Relaxed point defects in SiSe (Cmc21)

Each is one defect in a periodic cell, named by the atoms that it adds and removes. Nearby atoms may have rearranged, and its site needn't be the most stable one. Unless it was free, the lattice is the bulk crystal's, which may come from another functional.

One interstitial H atom (HSe24Si24, charge +1), loosely relaxed in r2SCAN+rVV10:
49
Lattice="-10.5188 0 0 -5.2594 -7.0167 7.9338 -5.2594 7.0167 7.9338" pbc="T T T"
Si -10.529 0.665 0.949
Si -7.022 0.669 0.946
Si -3.518 0.67 0.951
Si -10.534 -0.594 2.932
Si -7.015 -0.607 2.923
Si -3.534 -0.606 2.928
Se -8.777 -2.05 3.255
Se -5.272 -2.072 3.266
Se -12.288 -2.048 3.266
Si -10.53 0.658 4.919
Si -7.03 0.654 4.909
Si -3.512 0.655 4.914
Se -12.287 2.108 5.259
Se -8.776 2.107 5.263
Se -5.274 2.093 5.314
Si -14.044 -0.652 6.868
Si -7.03 -0.654 6.861
Si -10.537 -0.623 6.892
Se -12.284 -2.085 7.239
Se -8.787 -2.087 7.229
Se -5.276 -2.095 7.231
Se -10.534 4.937 7.242
Se -14.032 4.96 7.179
Se -7.034 4.964 7.197
Si -13.958 0.56 8.879
Si -10.533 0.621 8.888
Si -7.103 0.561 8.871
Se -10.531 -4.879 9.139
Se -15.791 2.088 9.073
Se -14.035 -4.9 9.215
Se -7.025 -4.899 9.209
Se -12.286 2.083 9.217
Se -8.78 2.079 9.224
H -15.787 2.135 10.641
Si -17.56 -0.678 10.883
Si -14.028 -0.682 10.891
Si -10.537 -0.643 10.872
Se -15.795 -2.114 11.204
Se -12.272 -2.126 11.175
Se -8.794 -2.122 11.159
Si -17.567 0.623 12.833
Si -14.014 0.623 12.838
Si -10.532 0.644 12.846
Se -15.792 2.121 12.885
Se -12.29 2.098 13.168
Se -8.776 2.096 13.174
Si -17.528 -0.609 14.846
Si -10.534 -0.598 14.834
Si -14.061 -0.608 14.852

One interstitial H atom (HSe24Si24, charge -1), relaxed in r2SCAN+rVV10:
49
Lattice="-10.5188 0 0 -5.2594 -7.0167 7.9338 -5.2594 7.0167 7.9338" pbc="T T T"
Si -3.506 0.609 0.945
Si -10.52 0.597 0.984
Si -7.009 0.603 0.989
Se -8.774 -2.225 2.912
Si -10.491 -0.69 2.945
Si -7.055 -0.69 2.946
Si -3.516 -0.651 2.939
Se -5.266 -2.112 3.245
Se -12.279 -2.106 3.258
H -8.763 -0.346 4.928
Si -10.231 0.548 4.949
Si -3.513 0.642 4.892
Si -7.314 0.541 4.953
Se -12.213 1.963 5.201
Se -5.334 1.964 5.192
Se -8.77 2.305 5.259
Si -14.032 -0.624 6.854
Si -10.497 -0.642 6.952
Si -7.046 -0.641 6.957
Se -14.02 4.895 7.052
Se -12.278 -2.077 7.232
Se -5.262 -2.079 7.234
Se -10.518 4.931 7.22
Se -7.009 4.93 7.226
Se -8.772 -2.13 7.335
Si -14.023 0.626 8.846
Si -10.513 0.622 8.92
Si -7.009 0.626 8.925
Se -14.029 -4.962 9.247
Se -10.519 -4.941 9.155
Se -7.012 -4.947 9.164
Se -15.773 2.087 9.185
Se -12.27 2.079 9.197
Se -8.766 2.089 9.235
Si -14.023 -0.623 10.846
Si -17.537 -0.625 10.911
Si -10.509 -0.623 10.904
Se -15.773 -2.076 11.218
Se -12.268 -2.076 11.21
Se -8.763 -2.096 11.184
Si -14.018 0.639 12.832
Si -17.516 0.644 12.889
Si -10.517 0.645 12.884
Se -15.764 2.11 13.138
Se -19.278 2.096 13.217
Se -12.274 2.106 13.151
Si -14.025 -0.632 14.82
Si -17.539 -0.634 14.856
Si -10.509 -0.637 14.851

One interstitial H atom (HSe24Si24, atomic moments summing to 0.6 μB), relaxed in r2SCAN+rVV10:
49
Lattice="-10.5188 0 0 -5.2594 -7.0167 7.9338 -5.2594 7.0167 7.9338" pbc="T T T"
Si -3.503 0.627 0.967
Si -10.519 0.629 1.061
Si -7.006 0.628 1.071
Se -8.774 -2.183 2.846
Si -10.5 -0.674 3.015
Si -7.043 -0.679 3.021
Si -3.516 -0.658 2.958
Se -12.275 -2.119 3.202
Se -5.267 -2.131 3.152
Si -3.51 0.629 4.922
H -8.76 -0.39 5.048
Si -10.231 0.535 5.032
Si -7.308 0.528 5.041
Se -12.207 1.958 5.141
Se -8.768 2.302 5.15
Se -5.335 1.951 5.17
Si -14.034 -0.654 6.883
Se -14.026 4.904 6.978
Se -5.263 -2.129 7.144
Si -10.501 -0.674 7.051
Si -7.043 -0.677 7.056
Se -10.52 4.916 7.121
Se -12.281 -2.12 7.177
Se -7.01 4.923 7.173
Se -8.774 -2.169 7.34
Si -14.021 0.623 8.872
Si -10.513 0.628 9.005
Si -7.01 0.627 9.014
Se -10.514 -4.916 9.109
Se -7.013 -4.912 9.083
Se -15.772 2.092 9.144
Se -12.271 2.097 9.11
Se -8.763 2.109 9.096
Se -14.024 -4.919 9.157
Si -14.025 -0.632 10.873
Si -17.537 -0.632 11.006
Si -10.513 -0.627 10.999
Se -15.777 -2.102 11.125
Se -8.765 -2.107 11.144
Se -12.269 -2.096 11.16
Si -14.017 0.654 12.853
Si -17.518 0.663 12.977
Si -10.519 0.67 12.967
Se -15.763 2.132 13.092
Se -12.277 2.14 13.059
Se -8.759 2.136 13.101
Si -14.026 -0.63 14.842
Si -17.539 -0.632 14.938
Si -10.514 -0.627 14.935
